Relaxed point defects in ZrO2 (P42/mnm)

Each is one defect in a periodic cell, named by the atoms that it adds and removes. Nearby atoms may have rearranged, and its site needn't be the most stable one. Unless it was free, the lattice is the bulk crystal's, which may come from another functional.

Zr in place of one O atom (O31Zr17, charge +3, atomic moments summing to 0.7 μB), relaxed in r2SCAN:
48
Lattice="4.8678 4.8678 -6.5143 4.8678 -4.8678 -6.5143 -4.8678 4.8678 -6.5143" pbc="T T T"
O 3.305 3.63 -16.413
O 5.746 3.876 -14.767
Zr 7.09 2.357 -14.703
Zr 2.767 2.586 -14.746
Zr 4.726 0.018 -13.028
O 6.288 1.454 -13.03
Zr 0.11 2.311 -13.024
O 3.522 3.382 -13.031
O 1.291 6.611 -13.03
Zr 0.297 9.147 -13.029
O -0.79 1.041 -11.603
O 0.865 3.829 -11.605
O 5.689 -1.019 -11.475
Zr 7.085 2.355 -11.354
O 3.994 0.983 -11.292
Zr 2.773 2.59 -11.311
O 5.74 3.873 -11.29
O 1.022 -1.008 -11.19
O -0.968 5.861 -11.249
O 1.512 1.63 -9.851
Zr 0.028 0.193 -9.836
O -1.458 3.248 -9.845
Zr 0.03 4.709 -9.824
O 1.582 6.169 -9.814
O 3.413 -1.623 -9.702
Zr 4.899 -0.159 -9.719
O 6.452 1.299 -9.726
O 3.305 3.631 -9.639
O 3.897 0.992 -8.295
Zr -2.347 2.378 -8.178
Zr 2.366 2.491 -8.163
O -0.879 5.846 -8.25
O -0.85 0.977 -8.061
O 0.818 3.847 -8.068
O 5.728 -1.039 -7.935
O 3.206 -1.387 -6.512
Zr 0.164 -0.009 -6.514
Zr 4.637 0.355 -6.516
O 1.664 1.386 -6.513
O 3.423 3.302 -6.515
O -1.677 3.49 -6.513
O -0.855 0.973 -4.968
Zr -2.35 2.375 -4.851
Zr 2.37 2.493 -4.865
Zr 0.027 0.193 -3.192
O 1.511 1.63 -3.18
O 1.024 -1.005 -1.838
O -0.786 1.044 -1.423

Zr in place of one O atom (O31Zr17, charge +1, atomic moments summing to 0.7 μB), loosely relaxed in r2SCAN:
48
Lattice="4.8678 4.8678 -6.5143 4.8678 -4.8678 -6.5143 -4.8678 4.8678 -6.5143" pbc="T T T"
O 3.286 3.63 -16.392
O 5.74 3.869 -14.773
Zr 7.165 2.367 -14.679
Zr 2.692 2.523 -14.723
Zr 2.474 7.222 -14.679
Zr 4.731 0.014 -13.028
O 6.281 1.461 -13.029
Zr 0.158 2.407 -13.029
O 3.518 3.344 -13.028
O 1.344 6.503 -13.029
Zr 0.352 9.333 -13.027
O -0.831 1.025 -11.588
O 5.718 -1.009 -11.492
O 0.897 3.872 -11.548
Zr 7.165 2.367 -11.379
Zr 2.474 7.222 -11.378
O 3.967 0.946 -11.302
Zr 2.693 2.524 -11.332
O 5.74 3.868 -11.283
O 1.017 -1.005 -11.193
O -0.963 5.86 -11.228
Zr 0.009 0.18 -9.825
O 1.498 1.607 -9.77
O -1.444 3.248 -9.818
Zr 0.05 4.717 -9.809
O 1.565 6.195 -9.795
O 3.424 -1.62 -9.726
Zr 4.918 -0.151 -9.734
O 6.434 1.326 -9.748
O 3.287 3.629 -9.662
O 3.904 0.992 -8.315
O -0.902 5.812 -8.241
Zr 2.431 2.513 -8.146
O 0.851 3.859 -8.051
O 5.765 -0.993 -7.993
O -0.87 0.969 -8.045
O 3.104 -1.323 -6.513
Zr 0.177 -0.046 -6.514
Zr 4.616 0.283 -6.515
O 1.664 1.394 -6.514
O 3.487 3.326 -6.514
O -1.696 3.492 -6.514
O -0.871 0.968 -4.983
Zr 2.433 2.513 -4.881
O 1.498 1.607 -3.257
Zr 0.009 0.179 -3.203
O 1.018 -1.003 -1.833
O -0.832 1.027 -1.443

Zr in place of one O atom (O31Zr17, charge +5, atomic moments summing to 0.4 μB), loosely relaxed in r2SCAN:
48
Lattice="4.8678 4.8678 -6.5143 4.8678 -4.8678 -6.5143 -4.8678 4.8678 -6.5143" pbc="T T T"
O 3.325 3.617 -16.486
Zr 2.816 2.651 -14.825
O 5.672 3.826 -14.772
Zr 7.026 2.355 -14.728
Zr 4.756 0.035 -13.029
O 6.342 1.425 -13.03
Zr 0.047 2.407 -13.022
O 3.423 3.38 -13.029
O 1.276 6.736 -13.03
Zr 0.207 9.038 -13.029
O -0.669 0.995 -11.697
O 0.86 3.834 -11.645
O 5.678 -1.011 -11.458
O 3.997 1.011 -11.296
Zr 7.022 2.352 -11.328
O 5.667 3.823 -11.284
O -1.007 5.844 -11.255
O 1.08 -0.965 -11.227
Zr 2.822 2.654 -11.23
Zr 0.047 0.185 -9.871
O 1.518 1.648 -9.899
O -1.441 3.227 -9.894
Zr 0.018 4.735 -9.837
O 1.592 6.167 -9.846
O 3.43 -1.643 -9.652
Zr 4.887 -0.135 -9.707
O 6.462 1.298 -9.693
O 3.324 3.62 -9.566
O 3.857 0.975 -8.291
Zr -2.278 2.426 -8.189
Zr 2.269 2.434 -8.161
O -0.877 5.876 -8.246
O -0.842 0.959 -8.095
O 0.806 3.855 -8.085
O 5.723 -1.034 -7.894
O 4.204 -3.871 -7.843
O 3.238 -1.411 -6.513
Zr 0.087 -0.025 -6.514
Zr 4.674 0.511 -6.517
O 1.597 1.349 -6.514
O 3.441 3.136 -6.516
O -1.589 3.468 -6.513
O -0.847 0.956 -4.934
Zr 2.273 2.436 -4.869
Zr -2.281 2.422 -4.84
Zr 0.045 0.186 -3.156
O 1.516 1.648 -3.133
O 1.081 -0.964 -1.802

Zr in place of one O atom (O31Zr17, charge -1, atomic moments summing to 0.7 μB), loosely relaxed in r2SCAN:
48
Lattice="4.8678 4.8678 -6.5143 4.8678 -4.8678 -6.5143 -4.8678 4.8678 -6.5143" pbc="T T T"
O 3.251 3.6 -16.355
O 5.738 3.864 -14.793
Zr 2.593 2.425 -14.659
Zr 7.243 2.397 -14.661
Zr 2.503 7.229 -14.679
Zr 4.65 0.151 -13.028
O 6.274 1.527 -13.028
Zr 0.067 2.379 -13.03
O 3.481 3.36 -13.027
O 1.389 6.486 -13.028
O -0.883 0.944 -11.582
O 0.875 3.878 -11.588
O 5.743 -0.966 -11.526
Zr 2.591 2.424 -11.396
Zr 7.243 2.397 -11.396
Zr 2.503 7.229 -11.378
O 5.74 3.865 -11.263
O 1.032 -1.009 -11.188
O 4.029 0.988 -11.175
O -0.955 5.862 -11.227
Zr -0.038 0.128 -9.808
O -1.402 3.257 -9.796
Zr 0.125 4.723 -9.8
O 1.624 6.197 -9.815
O 3.466 -1.611 -9.746
Zr 4.994 -0.144 -9.742
O 6.493 1.328 -9.728
O 1.456 1.58 -9.741
O 3.255 3.598 -9.702
O -0.84 5.855 -8.368
O 3.913 0.995 -8.316
Zr 2.423 2.526 -8.153
O 5.744 -0.988 -7.954
O -0.867 0.957 -8.029
O 0.877 3.902 -8.017
O 3.027 -1.21 -6.514
Zr 0.202 -0.099 -6.514
Zr 4.612 0.326 -6.514
O 1.625 1.412 -6.515
O 3.539 3.255 -6.513
O -1.687 3.519 -6.514
Zr -4.491 4.514 -6.514
O -0.866 0.958 -4.998
Zr 2.421 2.525 -4.874
O 1.455 1.581 -3.286
Zr -0.038 0.128 -3.22
O 1.031 -1.009 -1.84
O -0.885 0.944 -1.448

Zr in place of one O atom (O31Zr17, charge -3, atomic moments summing to 0.7 μB), loosely relaxed in r2SCAN:
48
Lattice="4.8678 4.8678 -6.5143 4.8678 -4.8678 -6.5143 -4.8678 4.8678 -6.5143" pbc="T T T"
O 3.937 5.772 -18.088
O 3.284 3.592 -16.323
O 5.757 3.883 -14.799
Zr 7.246 2.4 -14.656
Zr 2.503 7.219 -14.675
Zr 2.546 2.344 -14.522
Zr 4.59 0.198 -13.028
O 6.246 1.552 -13.029
O 3.489 3.525 -13.028
O 1.404 6.451 -13.029
O 0.829 3.858 -11.591
O 5.776 -0.947 -11.519
Zr 2.546 2.345 -11.532
Zr 7.245 2.399 -11.402
Zr 2.502 7.218 -11.383
O 5.759 3.885 -11.258
O 1.054 -1.017 -11.185
O -0.94 5.861 -11.227
O 4.033 0.979 -11.138
O 3.462 -1.61 -9.751
Zr 5.007 -0.165 -9.755
Zr -0.04 0.118 -9.809
O -1.406 3.258 -9.793
Zr 0.14 4.702 -9.786
O 1.635 6.181 -9.833
O 6.504 1.312 -9.709
O 1.44 1.581 -9.721
O 3.287 3.591 -9.733
O -0.837 5.846 -8.406
O 3.928 0.993 -8.316
Zr 2.443 2.539 -8.191
O 5.698 -1.011 -7.952
O -0.831 1.004 -8.043
O 0.908 3.919 -8.022
O 3.937 5.773 -7.971
Zr 4.849 -2.501 -6.514
O 2.98 -1.17 -6.514
Zr 0.219 -0.085 -6.514
Zr 4.594 0.31 -6.514
O 1.65 1.442 -6.514
O 3.571 3.237 -6.513
O -1.662 3.491 -6.514
Zr -4.467 4.538 -6.514
O -0.833 1.003 -4.985
Zr 2.443 2.539 -4.835
O 1.438 1.584 -3.306
Zr -0.04 0.117 -3.22
O 1.055 -1.014 -1.843

Zr in place of one O atom (O31Zr17, charge -5, atomic moments summing to 0.7 μB), loosely relaxed in r2SCAN:
48
Lattice="4.8678 4.8678 -6.5143 4.8678 -4.8678 -6.5143 -4.8678 4.8678 -6.5143" pbc="T T T"
O 3.924 5.697 -18.079
O 3.318 3.595 -16.302
O 5.796 3.909 -14.823
Zr 2.49 7.192 -14.722
Zr 7.274 2.358 -14.558
Zr 2.509 2.362 -14.51
Zr 4.538 0.183 -13.028
O 5.976 1.664 -13.031
O 3.491 3.542 -13.027
O 1.428 6.412 -13.03
O 0.823 3.873 -11.597
O 5.793 -0.924 -11.536
Zr 2.51 2.364 -11.542
Zr 7.273 2.356 -11.504
Zr 2.488 7.191 -11.336
O 1.064 -1.023 -11.152
O 5.796 3.908 -11.236
O -0.928 5.886 -11.212
O 3.921 0.921 -11.132
O 3.53 -1.667 -9.764
Zr 4.983 -0.174 -9.766
Zr -0.003 0.162 -9.808
O -1.34 3.202 -9.781
O 3.32 3.593 -9.752
Zr 0.116 4.691 -9.774
O 1.627 6.12 -9.815
O 6.494 1.255 -9.727
O 1.45 1.621 -9.676
O -0.947 5.789 -8.412
O 3.94 1.019 -8.329
Zr 2.485 2.589 -8.184
O -0.819 1.001 -8.021
O 0.925 3.942 -8.005
O 3.928 5.698 -7.979
O 5.69 -0.998 -7.946
Zr 4.808 -2.515 -6.512
O 3.003 -1.076 -6.516
Zr 0.278 -0.118 -6.515
Zr 4.602 0.331 -6.513
O 1.654 1.482 -6.513
O 3.634 3.209 -6.512
O -1.743 3.505 -6.514
Zr -4.395 4.558 -6.515
O -0.82 1.001 -5.009
Zr 2.485 2.59 -4.84
O 1.448 1.622 -3.349
Zr -0.005 0.161 -3.225
O 1.067 -1.018 -1.877
